Relaxed structures: P4/mmm MnPt(001) on Fm-3m Au(110)

3 cells of MnPt(001) on 4 of Au(110), with [010] along [1-10]; the film is strained by +2.9% and −3.0% in the plane and +0.1% along its normal. The learned potential PET-MAD placed the film on the substrate, for up to three pairs of terminations. DFT then relaxed up to 6 Å on each side of the interface, with the rest of the substrate held and the rest of the film rigid, and the same atoms of each slab alone.

The interface (32 Au, 24 Mn and 24 Pt atoms), relaxed in r2SCAN+rVV10:
80
Lattice="-5.8147 0 0 -2.9074 -8.2232 0 0 0 38.4" pbc="T T F"
Au -7.262 -6.171 6.811
Au -4.355 -6.171 6.811
Au -4.355 -2.059 6.811
Au -1.447 -2.059 6.811
Au -5.81 -4.115 8.07
Au -2.903 -4.115 8.07
Au -5.81 -0.004 8.07
Au -2.903 -0.004 8.07
Au -7.264 -6.169 9.654
Au -4.357 -6.169 9.654
Au -4.357 -2.057 9.654
Au -1.45 -2.057 9.654
Au -5.813 -4.111 11.068
Au -2.906 -4.111 11.068
Au -5.813 0.001 11.068
Au -2.906 0.001 11.068
Au -7.248 -6.168 12.431
Au -4.341 -6.168 12.431
Au -4.385 -2.05 12.54
Au -1.478 -2.05 12.54
Au -5.864 -3.862 14.122
Au -2.956 -3.864 14.121
Au -5.838 -0.238 14.129
Au -2.93 -0.239 14.13
Au -7.324 -6.157 15.108
Au -4.417 -6.156 15.108
Au -4.419 -2.043 16.281
Au -1.512 -2.043 16.281
Au -5.894 -7.762 16.944
Au -2.987 -7.762 16.944
Au -5.846 -4.544 16.941
Au -2.939 -4.544 16.941
Mn -7.324 -6.153 18.757
Mn -4.416 -6.153 18.757
Mn -4.405 -3.366 18.842
Mn -1.498 -3.366 18.842
Mn -4.428 -0.719 18.843
Mn -1.52 -0.719 18.843
Pt -5.871 -7.516 20.6
Pt -2.964 -7.516 20.6
Pt -5.869 -4.791 20.6
Pt -2.962 -4.791 20.6
Pt -5.87 -2.042 20.624
Pt -2.963 -2.042 20.624
Mn -7.324 -6.154 22.447
Mn -4.416 -6.154 22.447
Mn -4.416 -3.422 22.453
Mn -1.509 -3.422 22.453
Mn -4.416 -0.661 22.453
Mn -1.509 -0.661 22.453
Pt -5.87 -7.524 24.257
Pt -2.962 -7.524 24.257
Pt -5.87 -4.783 24.257
Pt -2.962 -4.783 24.257
Pt -5.87 -2.042 24.257
Pt -2.962 -2.042 24.257
Mn -7.323 -6.154 26.082
Mn -4.416 -6.154 26.082
Mn -4.416 -3.412 26.082
Mn -1.509 -3.412 26.082
Mn -4.416 -0.671 26.082
Mn -1.509 -0.671 26.082
Pt -5.87 -7.524 27.908
Pt -2.962 -7.524 27.908
Pt -5.87 -4.783 27.908
Pt -2.962 -4.783 27.908
Pt -5.87 -2.042 27.908
Pt -2.962 -2.042 27.908
Mn -7.323 -6.154 29.733
Mn -4.416 -6.154 29.733
Mn -4.416 -3.412 29.733
Mn -1.509 -3.412 29.733
Mn -4.416 -0.671 29.733
Mn -1.509 -0.671 29.733
Pt -5.87 -7.524 31.558
Pt -2.962 -7.524 31.558
Pt -5.87 -4.783 31.558
Pt -2.962 -4.783 31.558
Pt -5.87 -2.042 31.558
Pt -2.962 -2.042 31.558

The strained slab of P4/mmm MnPt(001) alone (24 Mn and 24 Pt atoms), relaxed in r2SCAN+rVV10:
48
Lattice="-5.8147 0 0 -2.9074 -8.2232 0 0 0 25.92" pbc="T T F"
Mn -7.322 -6.153 6.608
Mn -4.414 -6.153 6.608
Mn -4.414 -3.412 6.608
Mn -1.507 -3.412 6.608
Mn -4.414 -0.671 6.608
Mn -1.507 -0.671 6.608
Pt -5.868 -7.524 8.376
Pt -2.961 -7.524 8.376
Pt -5.868 -4.782 8.376
Pt -2.961 -4.782 8.376
Pt -5.868 -2.041 8.376
Pt -2.961 -2.041 8.376
Mn -7.322 -6.153 10.233
Mn -4.414 -6.153 10.233
Mn -4.414 -3.412 10.233
Mn -1.507 -3.412 10.233
Mn -4.414 -0.671 10.233
Mn -1.507 -0.671 10.233
Pt -5.868 -7.523 12.047
Pt -2.961 -7.523 12.047
Pt -5.868 -4.782 12.047
Pt -2.961 -4.782 12.047
Pt -5.868 -2.041 12.047
Pt -2.961 -2.041 12.047
Mn -7.322 -6.153 13.873
Mn -4.414 -6.153 13.873
Mn -4.414 -3.412 13.873
Mn -1.507 -3.412 13.873
Mn -4.414 -0.671 13.873
Mn -1.507 -0.671 13.873
Pt -5.868 -7.523 15.698
Pt -2.961 -7.523 15.698
Pt -5.868 -4.782 15.698
Pt -2.961 -4.782 15.698
Pt -5.868 -2.041 15.698
Pt -2.961 -2.041 15.698
Mn -7.322 -6.153 17.523
Mn -4.414 -6.153 17.523
Mn -4.414 -3.412 17.523
Mn -1.507 -3.412 17.523
Mn -4.414 -0.671 17.523
Mn -1.507 -0.671 17.523
Pt -5.868 -7.523 19.349
Pt -2.961 -7.523 19.349
Pt -5.868 -4.782 19.349
Pt -2.961 -4.782 19.349
Pt -5.868 -2.041 19.349
Pt -2.961 -2.041 19.349
